Relaxed point defects in Ba4VN4 (P-1)

Each is one defect in a periodic cell, named by the atoms that it adds and removes. Nearby atoms may have rearranged, and its site needn't be the most stable one. Unless it was free, the lattice is the bulk crystal's, which may come from another functional.

One Ba vacancy (Ba23N24V6, charge -2), loosely relaxed in r2SCAN:
53
Lattice="-4.1962 2.8031 9.1228 -9.173 -6.7069 0.015 6.6316 -3.9749 9.1525" pbc="T T T"
Ba -7.497 -5.453 0.159
N -0.104 0.085 1.968
Ba -2.502 -1.156 2.977
N -5.08 -2.003 3.641
N 1.473 -1.677 3.85
Ba -6.888 -3.978 4.015
Ba -0.15 -3.9 4.068
Ba -0.025 -0.061 5.232
N -1.537 -2.183 5.433
Ba 2.467 -2.829 6.119
Ba -4.102 -2.645 6.093
N 0.021 -4.143 7.07
N -6.657 -4.005 7.118
V -0.927 -2.582 7.117
V -7.632 -2.474 7.08
V -3.529 -9.037 7.173
N 0.172 -1.219 7.683
N -6.637 -1.059 7.67
N -2.593 -7.601 7.815
Ba -5.299 -6.339 7.828
N -9.121 -2.635 8.14
N -2.376 -2.765 8.206
N 4.217 -2.648 8.273
Ba -5.528 1.429 8.68
Ba -8.485 -5.254 8.9
Ba -1.698 -5.279 8.973
Ba -4.978 -2.625 9.391
Ba 1.674 -2.719 9.521
N 2.422 -5.393 10.036
N -4.316 -5.237 10.133
Ba -1.583 -1.199 10.153
N -10.931 -5.134 10.257
Ba -8.13 -1.497 10.425
Ba -4.009 -8.213 10.534
N 0.013 -7.064 10.532
N -6.78 -6.822 10.584
N -4.233 -0.099 10.723
V 0.943 -5.595 11.119
N -6.794 -3.872 11.124
V -5.808 -5.394 11.188
N -0.082 -4.109 11.161
V -3.275 1.403 11.234
Ba -2.635 -4.937 12.301
Ba -9.298 -4.841 12.355
N -5.223 -5.761 12.901
Ba -7.107 -7.695 13.251
Ba 0.224 -4.094 14.111
Ba -6.464 -3.887 14.348
N -1.579 -6.068 14.525
N -8.384 -5.761 14.659
Ba -4.179 -7.037 15.083
N -6.685 -7.674 16.128
Ba -2.723 -3.649 16.873

One V vacancy (Ba24N24V5, charge -3), loosely relaxed in r2SCAN:
53
Lattice="-4.1962 2.8031 9.1228 -9.173 -6.7069 0.015 6.6316 -3.9749 9.1525" pbc="T T T"
Ba -7.533 -5.481 0.201
Ba -5.076 -3.283 1.633
N -0.088 -0.086 2.058
Ba -2.675 -1.155 3.134
N 1.576 -1.951 3.68
N -4.884 -2.236 4.024
Ba -0.204 -3.9 4.083
Ba -7.021 -3.869 4.287
Ba 0.294 -0.161 5.112
N -1.524 -2.12 5.443
Ba 2.863 -3.317 5.62
Ba -4.085 -3.272 6.177
V -3.373 -9.183 7.018
N 0.148 -4.008 6.968
V -0.889 -2.497 7.13
N -6.803 -3.906 7.154
V -7.667 -2.313 7.177
N -2.291 -7.782 7.491
N -6.506 -0.963 7.624
N 0.028 -1.013 7.708
Ba -5.304 -6.593 7.793
Ba -2.75 0.178 7.754
N 4.32 -2.585 8.067
N -9.187 -2.395 8.216
N -2.308 -2.706 8.253
Ba -1.783 -5.447 8.774
Ba -8.376 -5.143 8.928
Ba 1.845 -2.749 9.181
Ba -5.216 -2.6 9.497
N 2.48 -5.271 9.607
N -4.304 -5.261 9.879
N -10.962 -5.243 10.032
N -6.648 -6.976 10.423
Ba -1.376 -1.323 10.533
N -4.172 -0.218 10.557
Ba -3.748 -8.207 10.795
N -1.305 -7.033 10.973
V -5.671 -5.563 11.061
V -3.247 1.247 11.13
N -6.712 -4.098 11.236
Ba -2.42 -4.95 12.158
Ba -9.264 -4.744 12.262
N -4.933 -5.982 12.692
N -0.646 -2.205 12.884
Ba 2.036 -1.224 13.021
Ba -6.352 -4.077 14.057
Ba 0.545 -4.187 14.265
N -8.142 -5.951 14.43
N -1.62 -5.858 14.629
Ba -4.176 -6.888 15.088
N -6.646 -7.938 16.158
Ba -2.601 -3.562 16.555
Ba 0.793 -2.481 18.005

One V vacancy (Ba24N24V5, charge -4, atomic moments summing to 0.3 μB), loosely relaxed in r2SCAN:
53
Lattice="-4.1962 2.8031 9.1228 -9.173 -6.7069 0.015 6.6316 -3.9749 9.1525" pbc="T T T"
Ba -7.518 -5.513 0.199
Ba -5.05 -3.343 1.628
N -0.087 -0.067 2.122
Ba -2.744 -1.092 3.122
N 1.528 -2.023 3.719
N -4.893 -2.29 4.009
Ba -0.333 -3.878 4.128
Ba -7.025 -3.956 4.267
Ba 0.229 -0.128 5.112
N -1.579 -2.055 5.483
Ba 2.637 -2.978 6.062
Ba -4.154 -3.171 6.247
N 0.063 -3.976 7.032
V -3.37 -9.176 7.07
N -6.794 -3.95 7.149
V -7.636 -2.343 7.127
V -0.941 -2.453 7.165
N -2.341 -7.722 7.517
N -6.431 -1.007 7.505
N 0.013 -0.989 7.736
Ba -2.772 0.238 7.748
Ba -5.253 -6.541 7.867
N 4.357 -2.576 8.147
N -9.146 -2.401 8.193
N -2.361 -2.647 8.28
Ba -1.741 -5.406 8.78
Ba -8.373 -5.149 8.958
Ba 1.651 -2.802 9.525
Ba -5.26 -2.545 9.533
N 2.497 -5.352 9.592
N -4.242 -5.125 9.916
N -11.003 -5.275 10.08
N -6.493 -6.904 10.335
Ba -1.485 -1.406 10.544
N -4.317 -0.177 10.614
Ba -3.743 -8.223 10.729
N -1.274 -7.104 10.951
V -5.627 -5.494 11.06
N -6.752 -4.081 11.249
V -3.302 1.232 11.172
N 0.329 -2.627 11.829
Ba -2.396 -5.011 12.096
Ba -9.334 -4.857 12.32
N -4.906 -5.922 12.691
Ba 2.18 -1.191 13.009
Ba 0.444 -4.193 14.009
Ba -6.386 -4.087 14.055
N -8.211 -6.02 14.49
N -1.612 -5.952 14.577
Ba -4.16 -6.843 15.078
N -6.566 -7.885 16.277
Ba -2.638 -3.587 16.549
Ba 0.762 -2.51 17.965

One N vacancy (Ba24N23V6, charge +1), relaxed in r2SCAN:
53
Lattice="-4.1962 2.8031 9.1228 -9.173 -6.7069 0.015 6.6316 -3.9749 9.1525" pbc="T T T"
Ba -7.505 -5.41 0.219
N -0.057 0.017 2.019
Ba -2.555 -1.016 3.124
N -5.116 -1.946 3.642
N 1.523 -1.885 3.724
Ba -6.949 -3.879 3.851
Ba -0.273 -3.868 4.066
Ba 0.206 -0.053 5.117
N -1.604 -2.047 5.472
Ba 2.538 -2.966 6.01
Ba -4.104 -2.893 5.986
N 0.023 -3.945 7.143
V -7.74 -2.317 7.117
V -3.467 -9.174 7.161
V -0.984 -2.435 7.159
N -2.52 -7.718 7.741
N -6.608 -1.081 7.734
Ba 1.315 -6.375 7.813
N -0.026 -0.989 7.752
Ba -2.758 0.31 7.794
Ba -5.229 -6.531 7.869
N -9.139 -2.579 8.189
N -2.457 -2.596 8.244
N 4.229 -2.623 8.234
Ba -1.767 -5.242 8.915
Ba -8.454 -5.287 8.999
Ba 1.658 -2.655 9.382
Ba -4.945 -2.598 9.473
N 2.387 -5.284 10.037
N -4.289 -5.252 10.086
N -10.935 -5.242 10.095
N -6.711 -6.886 10.514
N -0.048 -6.88 10.492
Ba -1.449 -1.47 10.53
Ba -8.107 -1.441 10.471
Ba -3.973 -8.226 10.584
N -4.227 -0.132 10.562
V 0.92 -5.457 11.125
V -5.773 -5.443 11.147
N -6.791 -3.94 11.151
N -0.071 -3.937 11.204
V -3.253 1.304 11.151
Ba -2.634 -4.918 12.3
Ba -9.306 -4.851 12.368
N -5.172 -5.862 12.833
Ba 2.146 -1.093 13.129
Ba 0.256 -4.047 14.193
Ba -6.456 -4.012 14.26
N -1.565 -6.074 14.556
N -8.273 -5.977 14.598
Ba -4.196 -6.97 15.089
N -6.65 -7.873 16.298
Ba 0.751 -2.46 18.021

One N vacancy (Ba24N23V6, charge +2, atomic moments summing to 0.5 μB), relaxed in r2SCAN:
53
Lattice="-4.1962 2.8031 9.1228 -9.173 -6.7069 0.015 6.6316 -3.9749 9.1525" pbc="T T T"
Ba -7.502 -5.421 0.197
N -0.051 0.022 2.018
Ba -2.577 -0.994 3.116
N -5.098 -2.003 3.606
N 1.52 -1.872 3.737
Ba -6.948 -3.897 3.81
Ba -0.264 -3.861 4.071
Ba 0.176 -0.066 5.111
N -1.616 -2.069 5.466
Ba 2.549 -2.958 6.024
Ba -4.1 -2.864 5.988
V -7.709 -2.356 7.09
V -3.463 -9.143 7.167
N 0.027 -3.941 7.16
V -0.988 -2.439 7.163
N -6.575 -1.13 7.702
N -2.524 -7.685 7.752
Ba 1.285 -6.367 7.792
N -0.041 -0.991 7.762
Ba -2.763 0.31 7.804
Ba -5.245 -6.549 7.932
N -9.111 -2.597 8.155
N -2.465 -2.596 8.243
N 4.239 -2.612 8.247
Ba -1.778 -5.228 8.94
Ba -8.459 -5.291 8.986
Ba 1.658 -2.669 9.402
Ba -4.923 -2.588 9.503
N 2.393 -5.305 10.013
N -10.917 -5.238 10.114
N -4.307 -5.241 10.12
Ba -8.097 -1.442 10.429
N -6.741 -6.867 10.536
N -0.042 -6.914 10.461
Ba -1.439 -1.466 10.534
Ba -3.966 -8.227 10.595
N -4.215 -0.127 10.56
V 0.927 -5.495 11.1
V -5.793 -5.43 11.174
N -0.07 -3.98 11.204
N -6.809 -3.92 11.183
V -3.248 1.31 11.155
Ba -2.661 -4.895 12.321
Ba -9.314 -4.81 12.378
N -5.198 -5.838 12.864
Ba 2.13 -1.091 13.177
Ba 0.27 -4.07 14.134
Ba -6.454 -3.97 14.268
N -1.535 -6.123 14.525
N -8.281 -5.933 14.605
Ba -4.188 -6.989 15.074
N -6.637 -7.832 16.284
Ba 0.752 -2.45 17.995

One interstitial Ba atom (Ba25N24V6, charge +2), relaxed in r2SCAN:
55
Lattice="-4.1962 2.8031 9.1228 -9.173 -6.7069 0.015 6.6316 -3.9749 9.1525" pbc="T T T"
Ba -7.471 -5.317 0.356
N -9.163 -6.611 2.2
Ba -2.281 -1.451 2.743
N -5.096 -1.709 3.772
N 1.524 -1.851 3.859
Ba -6.919 -3.796 4.027
Ba -0.254 -3.845 4.233
Ba -8.88 -6.632 5.186
Ba -3.616 0.172 5.163
N -1.735 -1.753 5.47
Ba -4.173 -3.109 6.024
Ba 2.596 -2.957 6.018
N -0.099 -3.806 7.037
N -6.664 -3.907 7.135
V -7.746 -2.451 7.123
V -1.092 -2.279 7.148
N -2.119 -8.032 7.439
N -6.905 -0.948 7.739
Ba -5.238 -6.485 7.792
Ba 1.27 -6.486 7.837
N -0.114 -0.912 7.815
N 4.404 -2.646 8.141
N -9.221 -2.64 8.202
Ba -2.678 0.386 8.247
N -2.513 -2.535 8.27
Ba -1.72 -5.151 8.848
Ba -8.396 -5.221 8.936
Ba 1.638 -2.651 9.286
Ba -5.052 -2.598 9.381
N 2.37 -5.251 10.043
N -4.265 -5.249 9.953
N -6.656 -6.9 10.325
N -10.899 -5.149 10.283
Ba -8.189 -1.507 10.395
Ba -4.058 -8.343 10.629
N -0.035 -6.817 10.621
N -4.226 -0.01 10.599
Ba -1.492 -1.53 10.652
V -5.755 -5.468 11.013
N -6.797 -3.982 11.086
N -0.086 -3.865 11.133
V 0.943 -5.365 11.189
V -3.22 1.376 11.288
Ba -2.668 -5.113 12.156
Ba -9.306 -4.673 12.39
N -5.184 -5.942 12.682
Ba 1.931 -0.984 12.859
Ba -6.368 -4.043 14.108
Ba -0.238 -4.007 14.225
N -8.265 -5.911 14.516
N -1.725 -6.065 14.576
Ba -4.29 -6.884 15.126
N 2.363 -1.476 15.829
V -7.565 -6.479 16.103
Ba 0.704 -2.503 17.799

One interstitial V atom (Ba24N24V7, charge +1), loosely relaxed in r2SCAN:
55
Lattice="-4.1962 2.8031 9.1228 -9.173 -6.7069 0.015 6.6316 -3.9749 9.1525" pbc="T T T"
Ba -7.497 -5.349 0.227
N -0.801 -0.371 1.32
N 1.172 -1.735 3.542
Ba -2.541 -0.834 3.475
N -5.035 -1.868 3.642
Ba -6.785 -3.845 4.027
Ba -0.312 -3.869 4.057
Ba -2.378 -6.69 5.239
Ba -8.786 -6.721 5.254
N -1.485 -2.077 5.566
Ba -4.083 -2.777 6.117
Ba 2.502 -2.959 6.192
N -6.7 -4.062 7.126
N 0.046 -4.098 7.089
V -7.69 -2.53 7.109
V -0.839 -2.532 7.181
V -3.493 -9.071 7.29
N 0.258 -1.091 7.681
Ba -2.128 0.253 7.677
Ba -5.372 -6.403 7.805
Ba 1.56 -6.365 7.804
N -6.711 -1.179 7.759
N -2.662 -7.622 7.944
Ba -5.191 0.851 8.076
N -9.177 -2.646 8.186
N -2.301 -2.617 8.285
N 4.11 -2.677 8.439
Ba -1.672 -5.245 8.993
Ba -8.373 -5.129 9.065
Ba -4.978 -2.748 9.362
V 4.196 -4.055 9.614
Ba 1.501 -2.401 9.66
N -11.115 -5.202 10.089
N 2.668 -4.956 10.121
N -4.385 -5.232 10.174
N 0.297 -6.845 10.369
Ba -7.979 -1.388 10.448
N -4.089 -0.398 10.447
Ba -1.615 -1.493 10.646
Ba -4.027 -7.94 10.704
N -6.832 -6.778 10.751
V -3.508 1.217 10.927
V 1.054 -5.407 11.133
N -0.105 -4.038 11.214
N -6.889 -3.84 11.206
V -5.863 -5.337 11.276
Ba -9.505 -4.998 12.352
Ba -2.69 -4.935 12.355
N -5.25 -5.688 12.967
Ba -7.057 -7.739 13.372
Ba 0.124 -4.06 14.14
N -1.559 -6.041 14.552
N -8.368 -5.837 14.793
Ba -4.102 -6.956 15.059
N -6.544 -7.607 16.209

One interstitial V atom (Ba24N24V7, charge +3), loosely relaxed in r2SCAN:
55
Lattice="-4.1962 2.8031 9.1228 -9.173 -6.7069 0.015 6.6316 -3.9749 9.1525" pbc="T T T"
N -0.789 -0.359 1.458
N 1.258 -1.802 3.57
Ba -2.602 -0.832 3.556
N -5.069 -1.896 3.663
Ba -0.346 -3.895 4.021
Ba -6.844 -3.841 4.004
Ba -8.788 -6.75 5.242
Ba -2.353 -6.724 5.283
N -1.499 -2.112 5.539
Ba 2.44 -2.983 6.098
Ba -4.102 -2.871 6.102
N 0.038 -4.114 7.086
N -6.7 -4.029 7.091
V -7.687 -2.494 7.084
V -0.845 -2.549 7.163
V -3.532 -9.11 7.267
N 0.269 -1.099 7.608
N -6.716 -1.119 7.714
Ba -5.401 -6.385 7.825
Ba -2.143 0.211 7.774
N -2.747 -7.663 7.984
N -9.173 -2.599 8.161
Ba -5.234 0.928 8.156
N -2.287 -2.604 8.291
N 4.125 -2.887 8.393
Ba -1.691 -5.238 8.996
Ba -8.371 -5.087 9.035
Ba -0.858 -9.329 9.34
Ba -4.974 -2.709 9.358
Ba 1.517 -2.424 9.604
V 4.205 -4.02 9.805
N -11.089 -5.123 10.118
N -4.367 -5.196 10.164
N 2.695 -5.006 10.161
N 0.259 -6.841 10.389
N -4.004 -0.36 10.39
Ba -7.996 -1.388 10.453
Ba -3.995 -7.892 10.69
N -6.799 -6.755 10.682
Ba -1.57 -1.527 10.691
V -3.447 1.222 10.977
V 1.042 -5.42 11.146
N -0.082 -4.028 11.228
N -6.877 -3.82 11.197
V -5.849 -5.314 11.253
Ba -9.421 -4.941 12.337
Ba -2.698 -4.819 12.387
N -5.246 -5.696 12.947
Ba -7.039 -7.719 13.306
Ba 0.155 -4.07 14.148
N -1.577 -6.019 14.527
N -8.419 -5.848 14.777
Ba -4.11 -6.98 15.06
N -6.563 -7.624 16.162
Ba -2.65 -3.582 16.919

One interstitial V atom (Ba24N24V7, charge +5, atomic moments summing to 0.7 μB), loosely relaxed in r2SCAN:
55
Lattice="-4.1962 2.8031 9.1228 -9.173 -6.7069 0.015 6.6316 -3.9749 9.1525" pbc="T T T"
Ba -7.403 -5.326 0.286
Ba -3.735 -4.088 1.533
N -0.821 -1.129 2.391
N -5.139 -1.837 3.666
V -0.68 -2.122 3.902
N 1.201 -2.063 3.888
Ba -6.891 -3.759 4.102
Ba -2.45 -6.67 5.232
N -1.615 -1.498 5.283
Ba -8.705 -6.395 5.423
Ba -4.004 -3.013 5.773
Ba 2.462 -2.994 6.12
N -0.198 -4.072 6.533
V -0.906 -2.445 6.858
N -6.678 -3.922 7.068
V -3.504 -9.143 7.221
V -7.618 -2.349 7.162
N 0.299 -1.255 7.537
N -6.605 -0.938 7.734
Ba -2.815 0.387 7.663
N -2.548 -7.707 7.833
Ba 1.401 -6.473 7.816
Ba -5.377 -6.369 7.786
N -2.313 -2.577 7.943
N 4.243 -2.634 8.324
N -9.101 -2.486 8.262
Ba -1.728 -5.191 8.743
Ba -8.37 -5.034 9.006
Ba -4.945 -2.688 9.209
Ba 1.813 -2.581 9.462
N 2.309 -5.223 10.013
N -4.318 -5.213 10.072
N -11.113 -5.25 10.162
Ba -1.169 -1.576 10.184
Ba -3.956 -7.964 10.421
N -0.185 -6.801 10.551
N -6.72 -6.809 10.713
N -3.644 -0.797 10.663
V 0.85 -5.425 11.108
N -6.859 -3.854 11.14
V -3.271 0.832 11.143
V -5.783 -5.31 11.21
N -0.116 -3.896 11.163
Ba -2.447 -5.266 12.133
Ba -9.315 -4.932 12.324
Ba 3.523 -4.149 12.351
N -5.17 -5.515 12.935
Ba -4.049 -2.208 12.932
Ba -6.926 -7.655 13.333
Ba 0.169 -3.951 14.283
N -8.35 -5.897 14.654
N -1.587 -5.865 14.651
Ba -4.126 -6.733 15.152
N -6.692 -7.845 16.278
Ba 0.664 -2.445 18.074

One interstitial V atom (Ba24N24V7, charge -1, atomic moments summing to 1.9 μB), loosely relaxed in r2SCAN:
55
Lattice="-4.1962 2.8031 9.1228 -9.173 -6.7069 0.015 6.6316 -3.9749 9.1525" pbc="T T T"
Ba -7.496 -5.485 0.344
N -0.125 -0.132 2.027
Ba -2.74 -0.886 3.204
N 1.568 -1.996 3.692
Ba -0.293 -3.921 4.012
Ba -6.884 -3.686 4.241
Ba -8.816 -6.775 5.011
N -1.494 -1.977 5.39
Ba 2.641 -3.079 5.959
Ba -4.005 -2.794 6.003
N 0.05 -3.998 6.945
V -0.883 -2.438 7.043
N -6.614 -3.954 7.138
V -3.41 -9.169 7.196
V -7.672 -2.476 7.298
N -2.415 -7.733 7.744
N 0.103 -1.032 7.695
Ba -2.595 0.4 7.656
Ba -5.222 -6.395 7.798
N -2.4 -2.602 8.068
N -6.795 -1.078 8.102
N -9.172 -2.751 8.296
N 4.299 -2.63 8.267
Ba -1.749 -5.198 8.793
Ba -8.328 -5.29 8.933
Ba -5.82 1.521 9.043
Ba 1.783 -2.595 9.347
Ba -4.924 -2.622 9.371
N 2.377 -5.494 10.027
N -10.919 -5.283 10.095
N -4.185 -5.194 10.083
Ba -1.511 -1.466 10.36
N -6.549 -6.827 10.529
Ba -8.124 -1.556 10.499
N -4.131 -0.244 10.511
Ba -3.937 -8.159 10.563
N -0.094 -7.025 10.622
N -0.216 -3.956 10.708
V 0.842 -5.555 10.941
N -6.741 -3.905 11.136
V -3.233 1.207 11.134
V -5.669 -5.362 11.158
Ba -9.242 -5.106 12.259
Ba -2.506 -5.105 12.348
V 0.413 -3.552 12.395
N 1.108 -5.281 12.806
N -5.064 -5.661 12.875
Ba -6.736 -7.756 13.286
Ba -6.531 -3.947 14.229
N -8.214 -5.947 14.642
N -1.594 -5.845 14.848
Ba 0.319 -3.859 15.09
Ba -4.133 -6.816 15.219
N -6.622 -7.9 16.32
Ba -2.885 -3.714 16.851

One interstitial V atom (Ba24N24V7, charge -3), loosely relaxed in r2SCAN:
55
Lattice="-4.1962 2.8031 9.1228 -9.173 -6.7069 0.015 6.6316 -3.9749 9.1525" pbc="T T T"
Ba -7.344 -5.376 0.2
Ba -3.892 -4.229 1.445
N -0.13 -0.021 1.795
Ba -2.445 -1.088 3.143
V -8.166 -6.599 3.251
N -5.019 -1.833 3.647
N 1.387 -1.663 3.562
Ba -6.741 -3.877 4.101
Ba -0.154 -3.764 4.134
N -1.524 -1.896 5.601
Ba -9.358 -6.23 5.799
Ba -4.083 -2.765 6.02
Ba 2.512 -2.491 5.998
V -3.438 -9.115 7.116
N -6.527 -3.894 7.145
N 0.129 -3.942 7.103
V -7.51 -2.366 7.139
V -0.934 -2.463 7.224
N -6.453 -0.933 7.594
N -2.414 -7.728 7.733
Ba -5.127 -6.327 7.662
Ba -2.982 0.205 7.686
N 0 -1.085 7.949
N 4.242 -2.567 8.163
N -2.415 -2.747 8.272
N -8.969 -2.509 8.252
Ba -1.622 -5.313 8.848
Ba -8.303 -5.207 8.904
Ba -4.975 -2.713 9.417
Ba 1.748 -2.642 9.412
N -1.756 1.243 9.807
N -4.267 -5.337 10.046
N 2.489 -5.22 10.045
Ba -1.384 -1.56 10.43
Ba -3.976 -8.207 10.501
N 0.11 -6.884 10.451
N -4.278 -0.283 10.498
N -6.745 -6.923 10.575
V -3.237 1.15 10.816
V -5.759 -5.496 11.121
V 1.008 -5.448 11.111
N -6.784 -3.986 11.137
N -0.068 -3.979 11.134
Ba -2.573 -5.174 12.229
Ba -9.249 -5.024 12.187
N -5.16 -5.877 12.797
Ba -6.973 -7.804 13.239
Ba 0.181 -3.964 14.12
Ba -6.39 -3.955 14.153
N -1.516 -5.98 14.623
N -8.233 -5.845 14.578
Ba -4.105 -6.679 15.195
N -6.692 -7.863 16.166
Ba -2.648 -3.555 16.854
Ba 0.731 -2.395 17.928

One interstitial V atom (Ba24N24V7, charge +2, atomic moments summing to 0.4 μB), relaxed in r2SCAN:
55
Lattice="-4.1962 2.8031 9.1228 -9.173 -6.7069 0.015 6.6316 -3.9749 9.1525" pbc="T T T"
Ba -7.498 -5.358 0.222
N -0.807 -0.362 1.394
Ba -2.61 -0.793 3.548
N -5.056 -1.882 3.645
N 1.199 -1.796 3.553
Ba -0.361 -3.905 4.048
Ba -6.796 -3.841 4.066
Ba -8.775 -6.719 5.199
Ba -2.372 -6.721 5.265
N -1.486 -2.088 5.532
Ba 2.47 -2.951 6.135
Ba -4.072 -2.804 6.11
N 0.045 -4.101 7.066
N -6.675 -4.012 7.138
V -7.686 -2.497 7.109
V -0.829 -2.528 7.149
V -3.498 -9.101 7.285
N 0.289 -1.09 7.616
Ba -2.086 0.262 7.653
Ba -5.399 -6.41 7.798
Ba 1.544 -6.389 7.81
N -6.751 -1.112 7.763
N -2.705 -7.645 7.979
N -9.185 -2.628 8.166
Ba -5.179 0.855 8.153
N -2.278 -2.59 8.269
N 4.111 -2.791 8.406
Ba -1.683 -5.227 8.994
Ba -8.359 -5.105 9.052
Ba -4.984 -2.747 9.344
Ba 1.492 -2.405 9.646
V 4.2 -4.023 9.735
N -11.127 -5.206 10.093
N 2.682 -4.968 10.135
N -4.375 -5.202 10.176
N 0.308 -6.849 10.345
Ba -7.975 -1.377 10.449
N -4.083 -0.406 10.445
Ba -1.624 -1.505 10.649
Ba -4.003 -7.906 10.691
N -6.814 -6.761 10.723
V -3.502 1.198 10.961
V 1.048 -5.422 11.129
N -0.11 -4.057 11.208
N -6.887 -3.829 11.207
V -5.855 -5.324 11.274
Ba -9.479 -4.989 12.347
Ba -2.696 -4.891 12.372
N -5.242 -5.68 12.97
Ba -7.044 -7.719 13.366
Ba 0.14 -4.062 14.121
N -1.569 -6.028 14.552
N -8.365 -5.854 14.795
Ba -4.096 -6.991 15.048
N -6.538 -7.629 16.207

One interstitial V atom (Ba24N24V7, charge -2, atomic moments summing to 3.3 μB), loosely relaxed in r2SCAN:
55
Lattice="-4.1962 2.8031 9.1228 -9.173 -6.7069 0.015 6.6316 -3.9749 9.1525" pbc="T T T"
Ba -7.37 -5.342 0.115
N -0.184 -0.008 1.475
V -8.878 -6.154 3.234
Ba -2.528 -1.023 3.233
N -5.023 -1.825 3.626
N 1.149 -1.269 3.619
Ba -6.679 -3.847 4.089
Ba -0.212 -3.654 4.183
N -1.521 -1.868 5.66
Ba -8.686 -6.621 5.887
Ba 2.724 -2.925 5.972
Ba -4.105 -2.751 6.077
V -3.353 -9.115 7.058
N -6.565 -4.01 7.15
N 0.079 -3.928 7.134
V -7.553 -2.475 7.139
V -0.97 -2.45 7.271
N -2.443 -7.674 7.724
Ba -5.101 -6.326 7.674
Ba -2.735 0.31 7.689
N -6.599 -1.052 7.755
N 4.287 -2.614 8.046
N -0.08 -1.043 8.066
N -9.053 -2.642 8.179
N -2.467 -2.725 8.274
Ba -1.638 -5.277 8.901
Ba -8.338 -5.203 9.081
Ba 1.749 -2.665 9.34
Ba -4.962 -2.69 9.47
N 2.519 -5.245 10.038
N -10.923 -5.348 10.054
N -4.259 -5.288 10.065
Ba -4.028 -8.166 10.342
N 0.15 -6.926 10.446
Ba -8.04 -1.391 10.427
N -6.636 -6.96 10.509
Ba -1.426 -1.536 10.511
N -4.202 -0.238 10.563
V -3.316 1.276 10.927
V -5.74 -5.505 11.131
V 1.018 -5.453 11.085
N -0.047 -3.984 11.081
N -6.824 -4.029 11.151
Ba -2.564 -5.126 12.219
Ba -9.443 -4.803 12.375
N -5.119 -5.896 12.795
Ba -6.952 -7.837 13.197
Ba -6.317 -3.972 14.116
Ba 0.139 -4 14.135
N -8.135 -5.897 14.509
N -1.473 -6.035 14.598
Ba -3.996 -7.02 14.975
N -6.521 -7.809 16.152
Ba -2.709 -3.629 16.824
Ba 0.748 -2.439 17.85

One interstitial N atom (Ba24N25V6, charge +1), loosely relaxed in r2SCAN:
55
Lattice="-4.1962 2.8031 9.1228 -9.173 -6.7069 0.015 6.6316 -3.9749 9.1525" pbc="T T T"
Ba -7.451 -5.407 0.158
N -9.197 -6.587 2.004
Ba -2.506 -0.979 3.206
Ba -5.368 -7.115 3.635
N -5.028 -2.092 3.586
Ba -7.243 -3.759 3.738
N 1.484 -1.778 3.817
Ba -0.263 -3.726 4.141
Ba -8.867 -6.63 5.329
N -1.653 -1.985 5.56
N -6.206 -5.292 5.676
Ba -4.263 -3.063 6.029
Ba 2.538 -2.917 6.083
N -6.821 -4.308 6.374
V -7.564 -2.625 6.883
V -3.474 -9.036 7.189
N -0.002 -3.92 7.171
V -1.02 -2.405 7.226
N -6.286 -1.432 7.416
Ba 1.365 -6.427 7.718
N -2.485 -7.626 7.782
Ba -2.774 0.304 7.759
Ba -5.269 -6.447 7.935
N -0.066 -0.959 7.863
N -8.942 -2.678 8.092
N -2.463 -2.574 8.342
N 4.253 -2.538 8.297
Ba -1.717 -5.194 9.017
Ba -8.452 -5.225 9.105
Ba 1.664 -2.652 9.467
Ba -4.876 -2.514 9.542
N 2.488 -5.293 9.981
N -10.901 -5.167 10.192
N -4.312 -5.117 10.21
N 0.131 -6.959 10.312
Ba -8.062 -1.465 10.312
Ba -3.996 -8.12 10.627
N -6.679 -6.799 10.613
Ba -1.412 -1.314 10.564
N -4.193 -0.044 10.601
V 1.026 -5.553 11.067
N -0.014 -4.063 11.179
V -3.236 1.399 11.203
V -5.796 -5.324 11.254
N -6.858 -3.825 11.304
Ba -2.659 -4.64 12.371
N -5.188 -5.686 12.957
Ba -7.134 -7.632 13.224
Ba 0.349 -4.115 14.147
Ba -6.445 -3.864 14.313
N -1.638 -5.881 14.501
N -8.331 -5.748 14.659
Ba -4.163 -6.915 15.093
N -6.683 -7.754 16.238
Ba 0.804 -2.334 18.033

One interstitial N atom (Ba24N25V6, charge -1), relaxed in r2SCAN:
55
Lattice="-4.1962 2.8031 9.1228 -9.173 -6.7069 0.015 6.6316 -3.9749 9.1525" pbc="T T T"
Ba -7.516 -5.456 0.195
N -0.059 0.006 1.984
Ba -2.6 -0.842 3.239
N -5.166 -1.924 3.693
N 1.511 -1.923 3.673
Ba -6.968 -3.879 3.988
Ba -0.306 -3.894 4
N -2.209 1.318 4.757
Ba -9.014 -6.704 5.069
N -1.613 -2.116 5.418
Ba -4.159 -3.035 5.947
Ba 2.461 -2.933 6.012
N -6.672 -3.958 7.098
N -0.012 -4.007 7.127
V -1.011 -2.485 7.101
V -7.67 -2.443 7.102
V -3.556 -9.155 7.209
Ba -2.804 0.368 7.332
N -6.706 -0.992 7.687
N -0.035 -1.043 7.691
N -2.573 -7.717 7.785
Ba 1.355 -6.463 7.798
Ba -5.305 -6.446 7.842
N -9.124 -2.617 8.193
N -2.503 -2.649 8.162
N 4.145 -2.604 8.285
Ba -1.769 -5.266 8.932
Ba -8.449 -5.243 8.879
Ba -5.04 -2.64 9.336
Ba 1.593 -2.669 9.403
N -10.985 -5.289 10.032
N -4.327 -5.281 10.088
N 2.321 -5.289 10.054
Ba -1.573 -1.399 10.349
N -0.069 -6.95 10.541
Ba -8.149 -1.454 10.479
N -6.779 -6.89 10.58
N -4.295 -0.17 10.571
Ba -4.038 -8.235 10.668
V 0.871 -5.489 11.144
N -6.824 -3.924 11.125
V -3.287 1.272 11.105
V -5.818 -5.438 11.158
N -0.151 -3.994 11.16
Ba -9.286 -4.999 12.274
Ba -2.668 -4.887 12.302
N -5.212 -5.803 12.846
Ba 2.215 -1.183 13.26
Ba 0.153 -4.06 14.225
Ba -6.508 -4.02 14.286
N -1.633 -6.022 14.549
N -8.343 -5.951 14.637
Ba -4.206 -7.019 15.06
N -6.776 -7.87 16.334
Ba 0.715 -2.479 18.08
